Relaxed structures from a DFT study of Sn on Si's site at the C core of the basal 90° Shockley partial in SiC (P63mc)

They can include metastable forms and reference structures, such as a clean host or a free molecule. Learned potentials proposed many of the starting structures, and made any amorphous part.

The defect in the dipole's cell (C448Si447Sn, charge -2), relaxed in r2SCAN:
896
Lattice="19.5527 -20.1928 -1.5565 17.7566 20.1928 1.5522 0 0 12.3107" pbc="T T T"
C 8.89 -5.506 -0.064
C 17.57 -17.966 -0.014
Si 19.36 -17.341 -0.007
C 19.454 -15.448 -0.01
Si 15.943 -14.797 -0.009
Si 21.242 -14.825 -0.011
C 15.976 -12.905 -0.011
C 21.29 -12.918 -0.011
Si 14.212 -12.278 -0.011
Si 19.518 -12.289 -0.011
Si 24.851 -12.294 -0.021
C 14.208 -10.403 -0.013
C 19.523 -10.394 -0.011
C 24.863 -10.384 -0.014
Si 12.433 -9.793 -0.014
Si 17.746 -9.767 -0.011
Si 28.433 -9.753 -0.016
Si 23.082 -9.748 -0.012
C 12.414 -7.919 -0.02
C 17.721 -7.873 -0.011
C 23.075 -7.838 -0.01
C 28.442 -7.826 -0.009
Si 8.885 -7.355 -0.035
Si 14.174 -7.286 -0.013
Si 19.491 -7.24 -0.009
Si 24.857 -7.193 -0.009
Si 30.234 -7.202 -0.017
C 14.134 -5.409 -0.01
C 19.438 -5.35 -0.008
C 24.83 -5.282 -0.003
C 30.26 -5.288 -0.02
Si 10.648 -4.892 -0.021
Si 5.407 -4.812 -0.021
Si 15.879 -4.749 -0.008
Si 21.204 -4.704 -0.009
Si 32.079 -4.688 -0.011
Si 26.62 -4.615 0.03
C 10.658 -3.063 -0.013
C 5.488 -2.926 -0.017
C 15.781 -2.859 -0.001
C 21.09 -2.809 -0.011
C 32.16 -2.784 -0.016
Si 13.997 -2.257 0
Si 3.785 -2.236 0.012
Si 19.271 -2.197 -0.006
Si 24.646 -2.113 0.012
Si 30.373 -2.106 -0.028
C 13.796 -0.37 0.023
C 19.059 -0.312 -0.003
C 36.003 -0.307 -0.006
C 26.566 -2.683 0.09
C 4.046 -0.346 0.074
Si 5.925 0.247 0.127
Si 12.007 0.225 0.061
Si 27.168 0.537 0.37
Si 9.427 0.171 1.162
C 9.075 2.036 1.237
C 8.073 -3.025 1.36
Si 25.079 0.533 1.404
C 20.215 -17.982 1.534
Si 22.015 -17.364 1.537
C 22.117 -15.464 1.531
C 16.807 -15.432 1.528
Si 18.586 -14.813 1.528
Si 23.918 -14.844 1.525
C 13.33 -12.884 1.528
C 18.63 -12.912 1.528
C 23.961 -12.929 1.523
Si 16.863 -12.284 1.527
Si 22.183 -12.292 1.527
C 11.551 -10.412 1.526
C 16.863 -10.398 1.527
C 22.192 -10.388 1.527
C 27.54 -10.398 1.523
Si 9.776 -9.81 1.523
Si 15.088 -9.779 1.527
Si 20.41 -9.76 1.528
Si 25.759 -9.746 1.526
C 9.766 -7.945 1.51
C 15.065 -7.895 1.525
C 20.391 -7.859 1.529
C 25.761 -7.825 1.53
Si 11.532 -7.328 1.525
Si 16.827 -7.257 1.528
Si 22.167 -7.222 1.529
Si 27.548 -7.182 1.535
C 6.257 -5.457 1.515
C 11.512 -5.467 1.528
C 16.775 -5.372 1.531
C 22.12 -5.327 1.531
C 27.556 -5.265 1.547
Si 8.03 -4.876 1.456
Si 13.247 -4.79 1.528
Si 18.53 -4.726 1.531
Si 23.894 -4.672 1.534
Si 29.383 -4.654 1.533
C 2.881 -2.877 1.54
C 13.175 -2.901 1.539
C 18.418 -2.833 1.534
C 23.778 -2.779 1.536
C 29.452 -2.759 1.534
Si 6.372 -2.354 1.527
Si 11.405 -2.318 1.521
Si 16.616 -2.217 1.54
Si 21.943 -2.173 1.533
Si 33.114 -2.173 1.528
C 1.329 -0.32 1.549
C 21.693 -0.291 1.53
C 33.357 -0.285 1.501
Si 19.896 0.329 1.539
Si 35.154 0.337 1.523
Si 29.926 0.397 1.525
C 3.309 2.193 1.538
C 14.387 2.177 1.548
C 19.724 2.222 1.541
Si 5.117 2.794 1.527
Si 10.791 2.751 1.482
Si 16.157 2.821 1.544
Si 21.469 2.865 1.539
Si 31.856 2.892 1.542
C 5.247 4.702 1.539
C 10.688 4.66 1.531
C 16.071 4.713 1.541
C 21.398 4.751 1.544
C 31.923 4.779 1.544
Si 12.472 5.316 1.536
Si 7.046 5.358 1.5
Si 17.84 5.355 1.542
Si 28.429 5.454 1.548
C 12.449 7.229 1.539
C 7.074 7.266 1.514
C 17.801 7.251 1.543
C 23.121 7.283 1.547
C 28.429 7.32 1.543
Si 10.661 7.868 1.535
Si 16.015 7.87 1.542
Si 21.344 7.887 1.544
Si 26.655 7.913 1.548
C 10.661 9.783 1.539
C 16.008 9.764 1.544
C 21.33 9.764 1.542
C 26.646 9.774 1.538
Si 14.229 10.403 1.543
Si 19.559 10.396 1.543
Si 24.87 10.381 1.54
C 24.867 12.249 1.535
C 14.251 12.308 1.546
C 19.572 12.286 1.544
Si 16.039 12.93 1.546
Si 21.347 12.898 1.542
C 16.094 14.821 1.549
C 21.389 14.778 1.543
Si 17.888 15.449 1.549
Si 27.659 -2.09 1.607
C 11.168 -0.433 1.58
C 16.396 -0.332 1.557
Si 3.132 0.302 1.569
Si 14.576 0.283 1.581
C 30.081 2.289 1.557
C 24.909 2.386 1.55
Si 26.663 2.989 1.602
C 26.666 4.846 1.573
Si 23.149 5.403 1.55
C 17.999 17.342 1.555
Si 16.251 17.995 1.552
C 28.154 -0.238 1.736
C 6.74 -0.516 1.767
C 8.285 -0.513 2.467
Si 8.812 -2.354 2.904
Sn 7.91 2.714 2.912
Si 8.884 -7.342 3.044
C 8.88 -5.482 3.018
Si 10.621 -4.834 3.048
Si 24.685 -2.117 3.044
C 30.817 -0.25 3.015
C 24.409 -0.235 3.001
Si 22.555 0.361 3.049
C 7.957 4.84 3.037
C 17.566 -17.966 3.067
Si 19.354 -17.343 3.069
C 19.452 -15.447 3.069
Si 15.952 -14.787 3.067
Si 21.24 -14.822 3.069
C 15.983 -12.899 3.068
C 21.289 -12.917 3.066
Si 14.214 -12.281 3.069
Si 19.517 -12.288 3.067
Si 24.853 -12.296 3.063
C 14.21 -10.406 3.067
C 19.522 -10.393 3.067
C 24.864 -10.386 3.065
Si 12.436 -9.799 3.064
Si 17.745 -9.767 3.067
Si 28.433 -9.752 3.065
Si 23.083 -9.75 3.067
C 12.42 -7.93 3.058
C 17.721 -7.874 3.067
C 23.074 -7.839 3.068
C 28.442 -7.826 3.074
Si 14.176 -7.286 3.063
Si 19.49 -7.241 3.068
Si 24.857 -7.194 3.069
Si 30.234 -7.202 3.075
C 14.136 -5.409 3.063
C 19.437 -5.351 3.07
C 24.832 -5.285 3.069
C 30.262 -5.288 3.084
Si 5.407 -4.818 3.065
Si 15.878 -4.747 3.069
Si 21.202 -4.705 3.07
Si 32.085 -4.696 3.075
Si 26.622 -4.617 3.076
C 5.491 -2.941 3.073
C 10.58 -2.939 3.054
C 15.776 -2.854 3.076
C 21.084 -2.814 3.07
C 32.179 -2.804 3.079
C 26.573 -2.687 3.079
Si 3.77 -2.257 3.082
Si 13.985 -2.25 3.084
Si 19.268 -2.198 3.074
Si 30.41 -2.111 3.071
C 3.941 -0.372 3.114
C 13.702 -0.369 3.137
C 19.048 -0.314 3.072
C 35.99 -0.304 3.076
Si 0.492 0.324 3.095
Si 17.25 0.311 3.084
Si 32.559 0.362 3.051
C 5.858 2.079 3.077
C 11.662 2.114 3.082
C 17.072 2.205 3.081
C 22.353 2.248 3.08
C 32.706 2.255 3.076
C 27.523 2.375 3.148
Si 13.454 2.78 3.087
Si 18.826 2.843 3.078
Si 24.071 2.929 3.1
Si 34.483 2.871 3.078
Si 29.276 2.994 3.092
C 13.379 4.681 3.079
C 18.743 4.731 3.08
C 24.032 4.802 3.1
C 29.302 4.849 3.083
Si 9.774 5.323 3.068
Si 15.158 5.335 3.081
Si 20.503 5.373 3.082
Si 25.785 5.442 3.107
Si 31.075 5.433 3.082
C 9.777 7.241 3.076
C 15.125 7.239 3.081
C 20.465 7.263 3.082
C 25.772 7.31 3.091
Si 7.98 7.875 3.07
Si 13.336 7.861 3.081
Si 18.685 7.878 3.081
Si 23.997 7.902 3.086
Si 29.315 7.915 3.082
C 13.333 9.768 3.083
C 18.673 9.764 3.082
C 23.985 9.769 3.08
Si 11.554 10.425 3.082
Si 16.898 10.399 3.082
Si 22.213 10.39 3.081
C 11.569 12.346 3.085
C 16.918 12.296 3.084
C 22.218 12.269 3.08
Si 18.698 12.917 3.084
Si 23.991 12.868 3.073
Si 13.366 12.953 3.084
C 18.751 14.804 3.087
C 13.411 14.85 3.085
Si 20.535 15.425 3.084
Si 15.22 15.466 3.087
C 15.324 17.362 3.089
Si 18.903 17.98 3.094
Si 5.717 0.213 3.153
Si 11.821 0.213 3.182
Si 27.877 0.563 3.443
Si 8.351 0.188 4.327
C 8.058 -3.01 4.494
Si 29.966 0.538 4.472
C 20.211 -17.978 4.613
Si 22.012 -17.355 4.622
C 22.115 -15.46 4.607
C 16.805 -15.435 4.607
Si 18.587 -14.81 4.609
Si 23.914 -14.848 4.599
C 13.327 -12.891 4.608
C 18.63 -12.911 4.607
C 23.958 -12.933 4.6
Si 16.863 -12.283 4.607
Si 22.182 -12.293 4.604
C 11.552 -10.413 4.603
C 16.862 -10.397 4.606
C 22.192 -10.39 4.605
C 27.541 -10.397 4.603
Si 9.776 -9.811 4.598
Si 15.088 -9.777 4.605
Si 20.411 -9.76 4.606
Si 25.76 -9.746 4.604
C 9.767 -7.948 4.583
C 15.064 -7.892 4.604
C 20.393 -7.858 4.607
C 25.761 -7.824 4.608
Si 11.531 -7.327 4.588
Si 16.826 -7.257 4.606
Si 22.17 -7.219 4.608
Si 27.544 -7.174 4.613
C 6.257 -5.464 4.597
C 11.51 -5.463 4.58
C 16.774 -5.371 4.608
C 22.126 -5.322 4.608
C 27.535 -5.242 4.625
Si 8.021 -4.87 4.554
Si 13.252 -4.801 4.602
Si 18.53 -4.725 4.609
Si 23.905 -4.666 4.607
Si 29.339 -4.604 4.61
C 2.883 -2.873 4.625
C 13.187 -2.922 4.612
C 18.416 -2.833 4.612
C 23.812 -2.764 4.599
C 29.337 -2.633 4.606
Si 11.42 -2.37 4.627
Si 6.375 -2.301 4.61
Si 16.616 -2.217 4.616
Si 21.954 -2.171 4.603
Si 33.124 -2.173 4.609
C 1.344 -0.321 4.645
C 16.408 -0.331 4.622
C 21.693 -0.292 4.58
C 33.354 -0.284 4.607
Si 14.598 0.286 4.638
Si 19.894 0.328 4.601
Si 35.152 0.34 4.62
Si 25.117 0.389 4.6
C 8.875 2.012 4.634
C 3.323 2.189 4.65
C 14.399 2.18 4.621
C 19.72 2.221 4.615
C 24.955 2.287 4.632
C 30.138 2.388 4.62
Si 10.698 2.675 4.616
Si 16.162 2.824 4.619
Si 21.463 2.865 4.616
Si 31.891 2.935 4.619
C 10.656 4.622 4.61
C 5.253 4.694 4.618
C 16.075 4.714 4.618
C 21.395 4.752 4.62
C 26.664 4.833 4.649
C 31.941 4.808 4.619
Si 7.053 5.341 4.605
Si 12.453 5.296 4.617
Si 17.842 5.356 4.619
Si 23.143 5.415 4.627
Si 28.43 5.445 4.632
C 12.441 7.218 4.619
C 7.078 7.257 4.619
C 17.802 7.252 4.62
C 23.117 7.29 4.624
C 28.429 7.314 4.623
Si 10.66 7.869 4.618
Si 16.016 7.87 4.62
Si 21.342 7.89 4.621
Si 26.655 7.912 4.626
C 10.661 9.783 4.622
C 16.008 9.765 4.621
C 21.328 9.766 4.62
C 26.645 9.773 4.615
Si 14.229 10.405 4.621
Si 19.558 10.396 4.621
Si 24.871 10.383 4.617
C 14.251 12.311 4.623
C 19.571 12.285 4.622
C 24.868 12.254 4.611
Si 16.039 12.931 4.623
Si 21.346 12.897 4.62
C 16.093 14.823 4.626
C 21.387 14.776 4.622
Si 17.888 15.45 4.627
C 17.998 17.346 4.633
Si 16.247 17.996 4.63
Si 27.382 -2.062 4.673
C 6.589 -0.405 4.689
Si 3.156 0.298 4.67
Si 5.141 2.783 4.652
Si 26.668 2.972 4.674
C 11.027 -0.544 4.841
C 26.89 -0.231 4.798
C 9.487 -0.59 5.533
Si 8.979 -2.405 5.975
C 17.569 -17.966 6.144
C 19.453 -15.447 6.147
Si 15.943 -14.797 6.146
Si 21.241 -14.824 6.146
C 15.976 -12.904 6.145
C 21.289 -12.918 6.145
Si 14.212 -12.278 6.144
Si 19.518 -12.288 6.145
Si 24.857 -12.306 6.138
C 14.207 -10.403 6.143
C 19.523 -10.393 6.145
C 24.867 -10.393 6.142
Si 12.433 -9.794 6.141
Si 17.745 -9.766 6.145
Si 23.085 -9.752 6.144
Si 28.434 -9.754 6.142
C 12.413 -7.919 6.136
C 17.721 -7.872 6.144
C 23.076 -7.841 6.146
C 28.442 -7.826 6.148
Si 8.885 -7.356 6.119
Si 14.173 -7.285 6.142
Si 19.491 -7.24 6.146
Si 24.858 -7.194 6.147
Si 30.234 -7.202 6.14
C 8.891 -5.508 6.091
C 14.133 -5.408 6.146
C 19.438 -5.35 6.147
C 30.26 -5.288 6.135
Si 10.649 -4.896 6.136
Si 5.407 -4.813 6.134
Si 15.878 -4.749 6.148
Si 21.204 -4.704 6.146
Si 32.079 -4.688 6.144
C 10.66 -3.069 6.147
C 5.487 -2.928 6.137
C 21.09 -2.809 6.144
C 32.16 -2.784 6.14
Si 19.271 -2.197 6.149
Si 30.373 -2.106 6.127
C 24.232 -0.259 6.103
C 30.637 -0.217 6.08
Si 22.49 0.352 6.129
Si 32.494 0.373 6.127
Si 7.955 2.716 6.117
C 7.957 4.649 6.127
Si 9.759 5.287 6.145
Si 19.359 -17.34 6.153
C 24.83 -5.282 6.152
Si 26.619 -4.615 6.186
C 15.779 -2.858 6.155
C 26.565 -2.683 6.245
Si 13.994 -2.255 6.157
Si 3.784 -2.237 6.166
Si 24.646 -2.113 6.168
C 13.788 -0.368 6.182
C 4.045 -0.347 6.227
C 19.058 -0.312 6.152
C 36.003 -0.307 6.152
Si 11.994 0.228 6.228
Si 0.485 0.326 6.17
Si 17.245 0.31 6.164
C 6.092 2.14 6.182
C 11.706 2.122 6.151
C 17.069 2.204 6.16
C 22.344 2.248 6.151
C 32.693 2.255 6.156
C 27.513 2.354 6.226
Si 13.473 2.795 6.157
Si 18.826 2.84 6.157
Si 24.065 2.934 6.153
Si 29.27 2.946 6.175
Si 34.475 2.864 6.158
C 13.387 4.689 6.155
C 18.743 4.729 6.158
C 24.029 4.804 6.158
C 29.294 4.82 6.168
Si 15.162 5.338 6.156
Si 20.503 5.372 6.16
Si 25.786 5.441 6.181
Si 31.067 5.42 6.16
C 9.762 7.218 6.151
C 15.128 7.24 6.158
C 20.465 7.262 6.16
C 25.772 7.309 6.167
Si 7.98 7.878 6.153
Si 13.337 7.86 6.156
Si 18.685 7.878 6.16
Si 23.997 7.902 6.163
Si 29.316 7.916 6.16
C 13.335 9.766 6.159
C 18.673 9.764 6.16
C 23.985 9.769 6.157
Si 11.556 10.42 6.161
Si 16.898 10.399 6.16
Si 22.213 10.389 6.158
C 11.574 12.335 6.164
C 16.918 12.296 6.162
C 22.218 12.268 6.158
Si 18.698 12.918 6.162
Si 23.992 12.864 6.152
Si 13.368 12.95 6.165
C 13.416 14.847 6.168
C 18.751 14.805 6.164
Si 20.535 15.427 6.165
Si 15.222 15.466 6.167
C 15.33 17.362 6.17
Si 18.905 17.979 6.177
Si 5.924 0.246 6.28
Si 27.168 0.537 6.525
Si 9.405 0.199 7.363
C 8.07 -3.036 7.518
Si 8.029 -4.882 7.612
Si 25.079 0.533 7.559
C 8.968 2.094 7.586
C 20.224 -17.98 7.689
Si 22.029 -17.363 7.691
C 22.118 -15.464 7.686
C 16.806 -15.431 7.683
Si 18.584 -14.811 7.683
Si 23.919 -14.848 7.679
C 13.33 -12.884 7.684
C 18.629 -12.911 7.683
C 23.959 -12.934 7.678
Si 16.863 -12.284 7.683
Si 22.183 -12.293 7.682
C 11.552 -10.413 7.681
C 16.862 -10.398 7.682
C 22.193 -10.39 7.683
C 27.541 -10.404 7.679
Si 9.776 -9.811 7.678
Si 15.088 -9.779 7.682
Si 20.411 -9.76 7.683
Si 25.761 -9.751 7.681
C 9.766 -7.946 7.666
C 15.065 -7.895 7.68
C 20.392 -7.86 7.684
C 25.762 -7.828 7.685
Si 11.532 -7.33 7.681
Si 16.826 -7.257 7.684
Si 22.168 -7.224 7.684
Si 27.549 -7.183 7.69
C 6.256 -5.46 7.671
C 11.512 -5.47 7.685
C 16.775 -5.372 7.686
C 22.12 -5.328 7.686
C 27.556 -5.265 7.702
Si 13.245 -4.789 7.684
Si 18.53 -4.726 7.686
Si 23.895 -4.672 7.689
Si 29.383 -4.654 7.688
C 2.884 -2.873 7.698
C 13.172 -2.899 7.696
C 18.418 -2.833 7.689
C 23.779 -2.779 7.691
C 29.452 -2.758 7.689
Si 6.37 -2.359 7.682
Si 11.4 -2.315 7.681
Si 16.616 -2.217 7.695
Si 21.943 -2.173 7.688
Si 33.114 -2.173 7.684
C 11.159 -0.426 7.749
C 1.337 -0.318 7.707
C 16.397 -0.331 7.712
C 21.693 -0.291 7.685
C 33.357 -0.284 7.657
Si 3.143 0.306 7.727
Si 14.576 0.284 7.736
Si 19.896 0.329 7.694
Si 35.154 0.338 7.68
Si 29.926 0.397 7.681
C 3.344 2.195 7.708
C 14.39 2.177 7.705
C 19.725 2.222 7.695
C 30.08 2.289 7.713
C 24.909 2.386 7.705
Si 5.17 2.798 7.698
Si 10.753 2.757 7.675
Si 16.158 2.821 7.7
Si 21.469 2.865 7.694
Si 31.855 2.892 7.697
C 5.248 4.701 7.693
C 10.69 4.661 7.685
C 16.071 4.713 7.697
C 21.398 4.751 7.699
C 26.666 4.846 7.728
C 31.923 4.78 7.699
Si 7.055 5.312 7.668
Si 12.47 5.316 7.693
Si 17.84 5.355 7.697
Si 23.149 5.403 7.706
Si 28.429 5.454 7.703
C 7.083 7.235 7.684
C 12.447 7.228 7.696
C 17.801 7.251 7.698
C 23.121 7.283 7.702
C 28.429 7.32 7.698
Si 10.657 7.857 7.693
Si 16.015 7.87 7.698
Si 21.344 7.887 7.699
Si 26.655 7.913 7.703
C 10.659 9.776 7.698
C 16.008 9.764 7.699
C 21.33 9.764 7.697
C 26.646 9.774 7.693
Si 14.229 10.403 7.699
Si 19.559 10.396 7.698
Si 24.87 10.381 7.695
C 24.867 12.248 7.69
C 14.251 12.308 7.702
C 19.572 12.285 7.7
Si 16.039 12.93 7.702
Si 21.347 12.897 7.698
C 16.094 14.821 7.705
C 21.388 14.777 7.699
Si 17.888 15.449 7.705
C 17.999 17.342 7.712
Si 16.251 17.995 7.709
Si 27.659 -2.09 7.762
Si 26.663 2.989 7.757
C 6.741 -0.526 7.916
C 28.153 -0.238 7.892
C 8.274 -0.535 8.627
Si 8.807 -2.363 9.06
Si 7.939 2.72 9.118
C 17.565 -17.965 9.22
Si 19.353 -17.342 9.219
C 19.451 -15.446 9.223
Si 15.952 -14.787 9.222
Si 21.24 -14.821 9.223
C 15.982 -12.898 9.223
C 21.288 -12.916 9.22
Si 14.214 -12.281 9.224
Si 19.517 -12.288 9.222
Si 24.858 -12.309 9.214
C 14.21 -10.406 9.222
C 19.522 -10.393 9.222
C 24.868 -10.394 9.22
Si 12.436 -9.799 9.22
Si 17.745 -9.767 9.222
Si 23.085 -9.754 9.222
Si 28.434 -9.753 9.218
C 12.42 -7.93 9.214
C 17.721 -7.874 9.222
C 23.076 -7.842 9.223
C 28.443 -7.826 9.228
Si 8.884 -7.344 9.2
Si 14.176 -7.286 9.218
Si 19.49 -7.241 9.223
Si 24.858 -7.195 9.224
Si 30.234 -7.202 9.23
C 8.88 -5.485 9.174
C 14.136 -5.409 9.218
C 19.437 -5.351 9.225
C 24.832 -5.286 9.224
C 30.262 -5.288 9.239
Si 5.407 -4.819 9.22
Si 10.62 -4.836 9.204
Si 15.878 -4.747 9.225
Si 21.202 -4.706 9.225
Si 32.085 -4.696 9.23
Si 26.622 -4.617 9.231
C 5.493 -2.943 9.228
C 10.576 -2.942 9.21
C 15.777 -2.855 9.232
C 21.084 -2.814 9.225
C 32.179 -2.804 9.234
C 26.572 -2.687 9.234
Si 3.781 -2.246 9.237
Si 13.987 -2.249 9.239
Si 19.269 -2.198 9.229
Si 24.685 -2.117 9.2
Si 30.41 -2.111 9.226
C 19.05 -0.314 9.227
C 30.816 -0.25 9.17
C 35.993 -0.303 9.231
C 24.409 -0.235 9.157
Si 17.252 0.311 9.239
Si 22.555 0.361 9.204
Si 32.558 0.362 9.206
C 6.061 2.133 9.223
C 11.67 2.117 9.238
C 17.077 2.205 9.234
C 22.353 2.248 9.235
C 32.704 2.255 9.231
Si 13.459 2.781 9.242
Si 18.829 2.844 9.232
Si 34.48 2.872 9.233
Si 29.275 2.995 9.247
C 7.955 4.644 9.183
C 13.38 4.681 9.235
C 18.744 4.732 9.235
C 29.301 4.849 9.238
Si 9.758 5.278 9.22
Si 15.16 5.335 9.237
Si 20.503 5.374 9.237
Si 31.075 5.433 9.238
C 9.763 7.21 9.231
C 15.125 7.239 9.237
C 20.466 7.263 9.237
C 25.772 7.31 9.246
Si 7.981 7.866 9.226
Si 13.335 7.861 9.237
Si 18.686 7.878 9.236
Si 23.997 7.902 9.241
Si 29.315 7.915 9.238
C 13.333 9.767 9.238
C 18.673 9.765 9.237
C 23.985 9.768 9.235
Si 11.554 10.421 9.237
Si 16.899 10.399 9.238
Si 22.213 10.389 9.236
C 11.569 12.344 9.24
C 16.919 12.296 9.24
C 22.217 12.268 9.236
Si 18.699 12.918 9.239
Si 23.991 12.866 9.229
Si 13.366 12.952 9.239
C 18.752 14.806 9.242
C 13.41 14.85 9.241
Si 20.536 15.428 9.24
Si 15.219 15.466 9.243
C 15.324 17.362 9.245
C 3.968 -0.351 9.268
C 13.707 -0.368 9.293
Si 5.759 0.243 9.302
Si 11.829 0.216 9.339
Si 0.497 0.325 9.251
C 27.523 2.375 9.303
Si 24.071 2.93 9.256
C 24.032 4.802 9.255
Si 25.785 5.442 9.262
Si 18.906 17.982 9.251
Si 27.876 0.563 9.599
Si 8.337 0.208 10.443
C 8.053 -3.016 10.647
Si 29.965 0.538 10.627
C 8.797 2.075 10.627
C 9.767 -7.948 10.739
Si 11.531 -7.327 10.744
C 11.51 -5.463 10.736
Si 8.019 -4.873 10.709
C 21.694 -0.292 10.735
Si 10.689 2.682 10.746
Si 7.062 5.296 10.743
C 20.21 -17.978 10.757
Si 22.012 -17.355 10.759
C 22.116 -15.46 10.758
C 16.805 -15.435 10.762
Si 18.587 -14.81 10.763
Si 23.914 -14.849 10.753
C 13.327 -12.892 10.763
C 18.63 -12.911 10.762
C 23.958 -12.933 10.753
Si 16.863 -12.283 10.763
Si 22.182 -12.294 10.758
C 11.552 -10.413 10.758
C 16.863 -10.397 10.762
C 22.192 -10.39 10.761
C 27.541 -10.397 10.752
Si 9.776 -9.812 10.754
Si 15.088 -9.777 10.76
Si 20.411 -9.76 10.761
Si 25.76 -9.746 10.758
C 15.064 -7.892 10.759
C 20.393 -7.858 10.762
C 25.761 -7.824 10.763
Si 16.826 -7.257 10.761
Si 22.17 -7.219 10.762
Si 27.544 -7.174 10.767
C 6.256 -5.466 10.753
C 16.775 -5.372 10.763
C 22.126 -5.322 10.763
C 27.535 -5.242 10.78
Si 13.252 -4.802 10.757
Si 18.53 -4.725 10.764
Si 23.905 -4.666 10.762
Si 29.339 -4.604 10.765
C 2.887 -2.868 10.777
C 13.189 -2.923 10.766
C 18.417 -2.833 10.767
C 23.812 -2.764 10.754
C 29.337 -2.633 10.761
Si 11.423 -2.37 10.777
Si 6.374 -2.298 10.764
Si 16.618 -2.217 10.771
Si 21.954 -2.171 10.758
Si 33.124 -2.173 10.764
Si 27.382 -2.062 10.828
C 6.591 -0.404 10.846
C 1.353 -0.319 10.797
C 16.413 -0.332 10.777
C 33.354 -0.284 10.762
Si 3.17 0.302 10.822
Si 14.606 0.286 10.791
Si 19.894 0.328 10.756
Si 35.152 0.34 10.774
Si 25.117 0.389 10.756
C 3.358 2.19 10.791
C 14.412 2.18 10.77
C 19.721 2.221 10.771
C 24.955 2.287 10.787
C 30.138 2.388 10.776
Si 5.192 2.786 10.787
Si 16.169 2.825 10.772
Si 21.463 2.865 10.772
Si 31.89 2.935 10.774
Si 26.668 2.972 10.829
C 10.658 4.619 10.766
C 5.255 4.691 10.773
C 16.077 4.715 10.773
C 21.395 4.752 10.776
C 26.664 4.833 10.804
C 31.941 4.808 10.775
Si 12.454 5.295 10.771
Si 17.844 5.357 10.774
Si 23.143 5.415 10.782
Si 28.43 5.445 10.787
C 7.086 7.226 10.76
C 12.44 7.216 10.773
C 17.803 7.252 10.775
C 23.117 7.29 10.779
C 28.429 7.314 10.779
Si 10.655 7.857 10.77
Si 16.016 7.871 10.774
Si 21.342 7.889 10.777
Si 26.655 7.911 10.782
C 10.659 9.776 10.774
C 16.008 9.765 10.776
C 21.328 9.766 10.775
C 26.646 9.772 10.771
Si 14.23 10.405 10.776
Si 19.558 10.396 10.776
Si 24.871 10.382 10.772
C 14.251 12.311 10.778
C 19.571 12.285 10.777
C 24.868 12.252 10.767
Si 16.04 12.931 10.779
Si 21.346 12.897 10.775
C 16.094 14.823 10.781
C 21.387 14.776 10.777
Si 17.889 15.452 10.782
C 18 17.348 10.788
Si 16.248 17.997 10.786
C 11.037 -0.542 10.983
C 26.89 -0.231 10.954
C 9.492 -0.577 11.643
Si 8.978 -2.397 12.114
C 30.637 -0.217 12.235
Si 7.96 2.714 12.196
C 24.232 -0.259 12.259
Si 0.486 0.326 12.32
Si 17.246 0.31 12.32
Si 22.489 0.352 12.284
Si 32.494 0.373 12.282
C 6.096 2.142 12.344
C 11.727 2.119 12.276
C 17.07 2.204 12.316
C 22.344 2.248 12.307
C 32.693 2.255 12.311
Si 13.486 2.795 12.297
Si 18.827 2.84 12.313
Si 24.065 2.934 12.309
Si 29.27 2.946 12.331
Si 34.475 2.864 12.312
C 7.96 4.646 12.286
C 13.389 4.689 12.309
C 18.743 4.729 12.314
C 24.029 4.803 12.314
C 29.294 4.82 12.324
Si 9.761 5.287 12.3
Si 15.164 5.339 12.31
Si 20.503 5.372 12.315
Si 25.786 5.441 12.336
Si 31.067 5.419 12.316
C 9.762 7.217 12.309
C 15.128 7.241 12.312
C 20.465 7.262 12.316
C 25.772 7.309 12.323
Si 7.981 7.879 12.297
Si 13.337 7.86 12.31
Si 18.685 7.878 12.315
Si 23.997 7.901 12.318
Si 29.316 7.916 12.315
C 13.335 9.766 12.313
C 18.673 9.764 12.315
C 23.985 9.769 12.312
Si 11.556 10.42 12.312
Si 16.899 10.399 12.316
Si 22.212 10.389 12.314
C 11.574 12.335 12.317
C 16.918 12.296 12.317
C 22.217 12.267 12.313
Si 18.699 12.918 12.317
Si 23.991 12.863 12.308
Si 13.368 12.95 12.319
C 13.416 14.847 12.323
C 18.752 14.807 12.319
Si 20.537 15.43 12.319
Si 15.222 15.466 12.321
C 15.33 17.362 12.325
Si 18.908 17.982 12.331
C 27.513 2.354 12.381
